Relaxed crystal structures

Sr3Sc4O9 (R3), relaxed in r2SCAN+rVV10:
{"group": "R3", "cell": {"a": 5.655, "c": 23.522}, "sites": [["Sr", "3a", 0, 0, 0], ["Sr", "3a", 0, 0, 0.168], ["Sr", "3a", 0, 0, 0.5785], ["Sc", "3a", 0, 0, 0.3025], ["Sc", "3a", 0, 0, 0.4272], ["Sc", "3a", 0, 0, 0.7414], ["Sc", "3a", 0, 0, 0.8667], ["O", "9b", 0.0119, 0.5718, 0.0286], ["O", "9b", 0.1068, 0.3345, 0.9178], ["O", "9b", 0.1141, 0.7724, 0.4757]]}

K4Ti2(O2)2F8·H2O (C2/c), relaxed in r2SCAN+rVV10:
{"group": "C2/c", "cell": {"a": 17.174, "b": 6.45, "c": 12.261, "beta": 119.59}, "sites": [["K", "8f", 0.0712, 0.2413, 0.1249], ["K", "8f", 0.1708, 0.2569, 0.8237], ["Ti", "8f", 0.1726, 0.3373, 0.5331], ["O", "4e", 0, 0.9691, 0.25], ["O", "8f", 0.0811, 0.356, 0.576], ["O", "8f", 0.1051, 0.1436, 0.5676], ["H", "8f", 0.0428, -0.0644, 0.8122], ["F", "8f", 0.0949, 0.3275, 0.3565], ["F", "8f", 0.1625, 0.3649, 0.024], ["F", "8f", 0.2292, 0.0763, 0.5133], ["F", "8f", 0.2336, 0.1386, 0.3006]]}

CdMoO2(PO4) (P21/c), relaxed in r2SCAN+rVV10:
{"group": "P2_1/c", "cell": {"a": 4.91, "b": 8.589, "c": 11.357, "beta": 109.61}, "sites": [["Cd", "4e", 0.1568, 0.1622, 0.0823], ["Mo", "4e", 0.4806, 0.0749, 0.3992], ["P", "4e", 0.1967, 0.0646, 0.7918], ["O", "4e", 0.0826, 0.5274, 0.8145], ["O", "4e", 0.1758, 0.0172, 0.9184], ["O", "4e", 0.2271, 0.6948, 0.0556], ["O", "4e", 0.2394, 0.2421, 0.7841], ["O", "4e", 0.3486, 0.1256, 0.5395], ["O", "4e", 0.4566, 0.5235, 0.2736]]}

ZnH2Se2O8 (P21/c), relaxed in r2SCAN+rVV10:
{"group": "P2_1/c", "cell": {"a": 5, "b": 8.675, "c": 8.113, "beta": 119.43}, "sites": [["Zn", "2a", 0, 0, 0], ["H", "4e", 0.4189, 0.0084, 0.6354], ["Se", "4e", 0.3278, 0.6841, 0.2836], ["O", "4e", 0.0281, 0.6365, 0.3004], ["O", "4e", 0.3043, 0.5912, 0.0895], ["O", "4e", 0.32, 0.6341, 0.7265], ["O", "4e", 0.348, 0.1423, 0.0286]]}
